Relaxed structures: P21/c MoO2(010) on P4/nmm LaSF(001)

3 cells of MoO2(010) on 5 of LaSF(001), with [001] along [110]; the film is strained by +1.4% and −0.5% in the plane and −0.6% along its normal. The learned potential PET-MAD placed the film on the substrate, for up to three pairs of terminations. DFT then relaxed up to 6 Å on each side of the interface, with the rest of the substrate held and the rest of the film rigid, and the same atoms of each slab alone.

The interface (30 F, 30 La, 30 Mo, 60 O and 30 S atoms), relaxed in r2SCAN+rVV10:
180
Lattice="4.0386 4.0386 0 -12.1158 8.0772 0 0 0 46.08" pbc="T T F"
S -6.056 4.04 6.881
S -2.017 4.04 6.881
S 2.021 4.04 6.881
S -10.094 8.078 6.881
S -6.056 8.078 6.881
La 0.004 2.014 7.776
La -8.073 6.053 7.776
La -4.034 6.053 7.776
La 0.004 6.053 7.776
La -8.073 10.092 7.776
F -2.017 2.016 9.391
F -4.033 4.034 9.393
F 0.006 4.034 9.393
F -6.055 6.054 9.391
F -2.017 6.054 9.391
F -8.072 8.072 9.393
F -4.033 8.072 9.393
F -10.094 10.093 9.391
F -6.055 10.093 9.391
F -8.072 12.111 9.393
La -6.056 4.037 10.997
La -2.017 4.037 10.997
La 2.022 4.037 10.997
La -10.094 8.076 10.997
La -6.056 8.076 10.997
S 0 2.019 11.821
S -8.077 6.058 11.821
S -4.039 6.058 11.821
S 0 6.058 11.821
S -8.077 10.096 11.821
S -6.058 4.039 13.926
S -2.019 4.039 13.926
S 2.019 4.039 13.926
S -10.097 8.077 13.926
S -6.058 8.077 13.926
La 0 2.019 14.749
La -8.077 6.058 14.749
La -4.039 6.058 14.749
La 0 6.058 14.749
La -8.077 10.096 14.749
F 0 0 16.34
F -2.019 2.019 16.34
F 2.019 2.019 16.34
F -4.039 4.039 16.34
F 0 4.039 16.34
F -6.058 6.058 16.34
F -2.019 6.058 16.34
F -8.077 8.077 16.34
F -4.039 8.077 16.34
F -6.058 10.097 16.34
La -6.058 4.039 17.931
La -2.019 4.039 17.931
La 2.019 4.039 17.931
La -10.097 8.077 17.931
La -6.058 8.077 17.931
S 0 2.019 18.753
S -8.077 6.058 18.753
S -4.039 6.058 18.753
S 0 6.058 18.753
S -8.077 10.096 18.753
S -6.058 4.039 20.859
S -2.019 4.039 20.859
S 2.019 4.039 20.859
S -10.097 8.077 20.859
S -6.058 8.077 20.859
La -4.056 6.063 21.632
La 0.028 6.058 21.621
La 0.05 2.034 21.734
La -8.148 6.055 21.689
La -8.086 10.099 21.753
F -4.03 4.017 23.247
F -1.956 6.048 23.217
F -4.097 8.029 23.158
F -2.039 2.069 23.318
F 0.046 4.175 23.285
F -6.126 6.064 23.253
F -10.055 10.106 23.287
F 0.04 0.057 23.357
F -8.162 8 23.394
F -6.167 10.055 23.366
La -2.072 8.051 24.644
La -2.044 4.114 24.802
La 2.093 4.202 24.933
La -6.193 7.918 24.941
La -10.093 8.068 25.125
S 0.131 2.379 25.682
S -3.959 6.061 25.713
S -8.22 5.574 25.795
S -8.24 10.299 25.931
S -0.2 6.114 26.124
O -2.19 8.11 26.923
O -2.169 3.91 27.01
O -8.233 7.852 27.024
O 2.372 4.876 27.161
O -5.707 7.515 27.181
O -10.814 8.525 27.271
Mo -3.905 7.892 27.859
Mo -2.436 2.429 27.996
Mo -0.091 1.655 28.127
Mo -9.167 9.212 28.141
Mo -1.358 7.021 28.217
Mo -6.933 8.435 28.345
O 1.597 2.461 28.966
O -5.104 9.169 28.993
O -3.877 3.709 29.08
O -0.922 3.097 29.155
O -6.389 4.419 29.214
O -7.69 10.008 29.216
O -4.384 6.523 29.315
O 0.953 5.228 29.42
O -1.818 5.641 29.412
O -9.701 7.972 29.544
O -0.413 0.381 29.574
O -7.181 7.104 29.608
Mo 1.864 3.766 30.462
Mo -0.473 4.461 30.545
Mo -3.519 5.136 30.465
Mo -5.846 5.81 30.518
Mo -8.913 6.447 30.527
Mo -7.198 11.272 30.588
O -2.227 3.853 31.466
O -7.585 5.203 31.498
O -8.961 10.591 31.486
O 0.373 3.027 31.581
O -5.002 4.416 31.607
O -6.382 9.77 31.594
O -2.994 6.431 31.816
O 2.372 5.062 31.856
O -5.576 7.226 31.935
O -8.399 7.723 31.894
O -0.206 5.87 31.952
O -10.959 8.571 31.998
Mo -2.499 2.486 32.885
Mo -3.845 7.871 32.885
Mo -9.23 9.217 32.885
Mo -0.153 1.735 32.957
Mo -1.499 7.12 32.957
Mo -6.884 8.466 32.957
O 1.579 2.375 33.925
O -3.806 3.721 33.925
O -5.152 9.106 33.925
O -0.995 3.186 34.008
O -6.38 4.532 34.008
O -7.726 9.917 34.008
O 1.037 5.22 34.285
O -4.348 6.566 34.285
O -9.733 7.912 34.285
O -0.448 0.366 34.388
O -1.795 5.751 34.388
O -7.179 7.097 34.388
Mo 1.87 3.757 35.281
Mo -0.488 4.482 35.341
Mo -3.515 5.103 35.281
Mo -5.873 5.829 35.341
Mo -8.9 6.449 35.281
Mo -7.219 11.213 35.341
O -2.203 3.857 36.379
O -7.588 5.204 36.379
O -8.934 10.588 36.379
O 0.359 3.057 36.452
O -5.026 4.404 36.452
O -6.372 9.788 36.452
O 2.359 5.021 36.804
O -3.026 6.367 36.804
O -8.411 7.713 36.804
O -0.221 5.788 36.861
O -5.606 7.134 36.861
O -10.991 8.481 36.861
Mo -2.576 2.534 37.645
Mo -3.922 7.919 37.645
Mo -9.307 9.265 37.645
Mo -0.104 1.792 37.735
Mo -1.451 7.177 37.735
Mo -6.835 8.523 37.735
O 1.493 1.96 38.811
O -3.891 3.306 38.811
O -5.238 8.691 38.811
O -1.359 2.249 39.088
O -2.705 7.633 39.088
O -8.089 8.98 39.088

The strained slab of P21/c MoO2(010) alone (30 Mo and 60 O atoms), relaxed in r2SCAN+rVV10:
90
Lattice="4.0386 4.0386 0 -12.1158 8.0772 0 0 0 25.6" pbc="T T F"
O -1.102 1.877 6.748
O -2.448 7.261 6.748
O -7.833 8.608 6.748
O 0.176 6.534 6.778
O -5.208 7.881 6.778
O -10.593 9.226 6.778
Mo -2.383 2.561 8.029
Mo -3.729 7.945 8.029
Mo -9.114 9.291 8.029
Mo 0.251 1.78 8.095
Mo -1.095 7.164 8.095
Mo -6.48 8.511 8.095
O 1.885 2.703 8.743
O -3.5 4.049 8.743
O -4.846 9.434 8.743
O -0.693 3.366 8.793
O -6.078 4.712 8.793
O -7.424 10.097 8.793
O 1.279 5.352 9.321
O -4.106 6.698 9.32
O -9.491 8.044 9.321
O -0.135 0.47 9.383
O -1.481 5.854 9.383
O -6.866 7.201 9.383
Mo 2.122 3.863 10.389
Mo -0.22 4.551 10.434
Mo -3.263 5.209 10.389
Mo -5.605 5.897 10.433
Mo -8.647 6.556 10.389
Mo -6.951 11.282 10.434
O -1.959 3.882 11.3
O -7.344 5.228 11.3
O -8.69 10.613 11.3
O 0.609 3.069 11.412
O -4.776 4.415 11.412
O -6.122 9.8 11.412
O -1.4 1.065 11.745
O -2.747 6.449 11.745
O -8.131 7.796 11.745
O 0.067 5.912 11.824
O -5.318 7.258 11.824
O -10.703 8.604 11.824
Mo 0.108 1.79 12.836
Mo -2.237 2.542 12.764
Mo -1.238 7.175 12.836
Mo -3.583 7.926 12.764
Mo -6.623 8.521 12.836
Mo -8.968 9.273 12.764
O 1.84 2.43 13.804
O -3.544 3.777 13.804
O -4.89 9.161 13.804
O -0.734 3.241 13.887
O -6.119 4.588 13.887
O -7.465 9.972 13.887
O 1.298 5.275 14.164
O -4.087 6.621 14.164
O -9.471 7.967 14.164
O -0.187 0.422 14.267
O -1.533 5.806 14.267
O -6.918 7.153 14.267
Mo 2.131 3.812 15.16
Mo -0.227 4.538 15.22
Mo -3.253 5.158 15.16
Mo -5.611 5.884 15.22
Mo -8.638 6.505 15.16
Mo -6.957 11.269 15.22
O 0.62 3.113 16.331
O -1.942 3.913 16.258
O -4.765 4.459 16.331
O -7.327 5.259 16.258
O -6.111 9.844 16.331
O -8.673 10.644 16.258
O -1.419 1.038 16.683
O 0.04 5.843 16.74
O -2.765 6.422 16.683
O -5.345 7.19 16.74
O -8.149 7.769 16.683
O -10.729 8.536 16.74
Mo -2.315 2.59 17.524
Mo -3.661 7.974 17.524
Mo -9.046 9.321 17.524
Mo 0.157 1.847 17.614
Mo -1.189 7.232 17.614
Mo -6.574 8.579 17.614
O 1.755 2.015 18.69
O -3.63 3.361 18.69
O -4.976 8.746 18.69
O -1.097 2.304 18.967
O -2.443 7.689 18.967
O -7.828 9.035 18.967
